Relaxed structures: Fm-3m AgBr(100) on C2/c Ba2ZnO3(001)

4 cells of AgBr(100) on 2 of Ba2ZnO3(001), with [001] along [100]; the film is strained by +1.1% and −1.3% in the plane and +0.4% along its normal. The learned potential PET-MAD placed the film on the substrate, for up to three pairs of terminations. DFT then relaxed up to 6 Å on each side of the interface, with the rest of the substrate held and the rest of the film rigid, and the same atoms of each slab alone.

The interface (32 Ag, 24 Ba, 32 Br, 36 O and 12 Zn atoms), relaxed in r2SCAN+rVV10:
136
Lattice="5.8028 0 0 0 11.3282 0 0 0 53.76" pbc="T T F"
O 0.705 4.355 6.828
O 3.606 10.02 6.828
Ba 3.178 4.28 7.143
Ba 0.277 9.944 7.143
O 2.915 1.947 7.992
O 0.014 7.611 7.992
Zn 3.253 0.021 8.161
Ba 0.329 2.322 8.203
Zn 0.351 5.685 8.161
Ba 3.23 7.986 8.203
O 4.865 4.572 9.32
O 2.006 5.615 9.287
O 1.963 10.236 9.32
O 4.907 11.279 9.287
Zn 3.605 5.649 10.405
Zn 0.703 11.313 10.405
Ba 3.586 2.306 10.59
Ba 0.684 7.97 10.59
O 0.956 1.919 10.803
O 3.857 7.583 10.803
Ba 0.692 4.479 11.512
Ba 3.593 10.143 11.512
O 3.439 4.546 12.047
O 0.537 10.21 12.047
O 3.748 1.118 12.909
O 0.846 6.782 12.909
Ba 0.7 1.177 13.421
Ba 3.602 6.841 13.421
O 0.402 3.725 14.144
O 3.303 9.389 14.144
Ba 3.605 3.339 14.392
Ba 0.704 9.003 14.392
Zn 0.693 5.641 14.525
Zn 3.594 11.305 14.525
O 2.332 1.077 15.612
O 2.332 5.631 15.612
O 5.234 6.741 15.612
O 5.234 11.295 15.612
Zn 3.972 5.641 16.698
Zn 1.07 11.305 16.698
Ba 1.06 3.339 16.831
Ba 3.961 9.003 16.831
O 4.263 3.725 17.079
O 1.361 9.389 17.079
Ba 3.964 1.177 17.802
Ba 1.063 6.841 17.802
O 0.917 1.118 18.314
O 3.818 6.782 18.314
O 1.226 4.546 19.176
O 4.127 10.21 19.176
Ba 3.965 4.487 19.703
Ba 1.054 10.143 19.703
O 3.723 1.93 20.412
O 0.827 7.585 20.426
Ba 1.07 2.316 20.625
Ba 3.95 7.983 20.62
Zn 3.953 0.009 20.807
Zn 1.057 5.663 20.819
O 5.576 4.569 21.893
O 2.672 10.237 21.872
O 2.647 5.619 21.976
O 5.552 11.324 21.951
Zn 1.432 0.061 22.982
Zn 4.347 5.743 22.994
Ba 4.325 2.334 23.075
O 4.659 7.65 23.122
Ba 1.41 7.952 23.114
O 1.791 1.963 23.154
Ba 4.309 9.989 24.011
Ba 1.428 4.307 24.062
O 4.134 4.535 24.539
O 1.362 10.151 24.517
Ag 1.867 0.624 25.849
Ag 3.791 6.322 25.88
Br 4.776 1.017 26.137
Br 0.855 6.615 26.241
Ag 4.713 3.787 26.725
Ag 0.869 9.439 26.7
Br 1.917 3.055 26.942
Br 3.689 8.768 26.874
Ag 0.215 0.976 29.444
Br 5.29 3.724 29.437
Ag 5.525 6.618 29.415
Br 0.356 9.392 29.412
Br 3.042 0.594 29.537
Br 2.68 6.282 29.539
Ag 3.321 9.059 29.62
Ag 2.33 3.389 29.65
Ag 2.846 0.717 32.355
Br 5.747 0.717 32.355
Br 2.846 3.549 32.355
Ag 5.747 3.549 32.355
Ag 2.846 6.381 32.355
Br 5.747 6.381 32.355
Br 2.846 9.213 32.355
Ag 5.747 9.213 32.355
Br 2.846 0.717 35.237
Ag 5.747 0.717 35.237
Ag 2.846 3.549 35.237
Br 5.747 3.549 35.237
Br 2.846 6.381 35.237
Ag 5.747 6.381 35.237
Ag 2.846 9.213 35.237
Br 5.747 9.213 35.237
Ag 2.846 0.717 38.118
Br 5.747 0.717 38.118
Br 2.846 3.549 38.118
Ag 5.747 3.549 38.118
Ag 2.846 6.381 38.118
Br 5.747 6.381 38.118
Br 2.846 9.213 38.118
Ag 5.747 9.213 38.118
Br 2.846 0.717 41
Ag 5.747 0.717 41
Ag 2.846 3.549 41
Br 5.747 3.549 41
Br 2.846 6.381 41
Ag 5.747 6.381 41
Ag 2.846 9.213 41
Br 5.747 9.213 41
Br 5.761 0.728 43.821
Br 2.86 3.56 43.821
Br 5.761 6.392 43.821
Br 2.86 9.224 43.821
Ag 2.857 0.727 44.039
Ag 5.759 3.559 44.039
Ag 2.857 6.391 44.039
Ag 5.759 9.223 44.039
Ag 5.759 0.727 46.597
Ag 2.857 3.559 46.597
Ag 5.759 6.391 46.597
Ag 2.857 9.223 46.597
Br 2.857 0.73 46.904
Br 5.758 3.562 46.904
Br 2.857 6.394 46.904
Br 5.758 9.226 46.904

The strained slab of Fm-3m AgBr(100) alone (32 Ag and 32 Br atoms), relaxed in r2SCAN+rVV10:
64
Lattice="5.8028 0 0 0 11.3282 0 0 0 33.6" pbc="T T F"
Br 5.268 1.022 6.631
Br 2.36 3.861 6.602
Br 5.26 6.687 6.614
Br 2.354 9.525 6.598
Ag 2.232 1.082 7.019
Ag 5.12 3.903 7.017
Ag 2.215 6.745 7.024
Ag 5.105 9.565 7.024
Ag 2.917 3.518 9.417
Ag 0.007 6.358 9.441
Ag 2.915 9.183 9.412
Ag 0 0.695 9.459
Br 2.88 0.697 9.68
Br 5.791 3.539 9.678
Br 2.887 6.363 9.679
Br 5.791 9.198 9.677
Ag 2.856 0.711 12.496
Br 5.757 0.711 12.496
Br 2.856 3.543 12.496
Ag 5.757 3.543 12.496
Ag 2.856 6.375 12.496
Br 5.757 6.375 12.496
Br 2.856 9.207 12.496
Ag 5.757 9.207 12.496
Br 2.856 0.711 15.378
Ag 5.757 0.711 15.378
Ag 2.856 3.543 15.378
Br 5.757 3.543 15.378
Br 2.856 6.375 15.378
Ag 5.757 6.375 15.378
Ag 2.856 9.207 15.378
Br 5.757 9.207 15.378
Ag 2.856 0.711 18.26
Br 5.757 0.711 18.26
Br 2.856 3.543 18.26
Ag 5.757 3.543 18.26
Ag 2.856 6.375 18.26
Br 5.757 6.375 18.26
Br 2.856 9.207 18.26
Ag 5.757 9.207 18.26
Br 2.856 0.711 21.141
Ag 5.757 0.711 21.141
Ag 2.856 3.543 21.141
Br 5.757 3.543 21.141
Br 2.856 6.375 21.141
Ag 5.757 6.375 21.141
Ag 2.856 9.207 21.141
Br 5.757 9.207 21.141
Br 5.771 0.722 23.962
Br 2.87 3.554 23.962
Br 5.771 6.386 23.962
Br 2.87 9.218 23.962
Ag 2.867 0.721 24.18
Ag 5.769 3.553 24.18
Ag 2.867 6.385 24.18
Ag 5.769 9.217 24.18
Ag 5.769 0.721 26.738
Ag 2.867 3.553 26.738
Ag 5.769 6.385 26.738
Ag 2.867 9.217 26.738
Br 2.866 0.724 27.045
Br 5.768 3.556 27.045
Br 2.866 6.388 27.045
Br 5.768 9.22 27.045
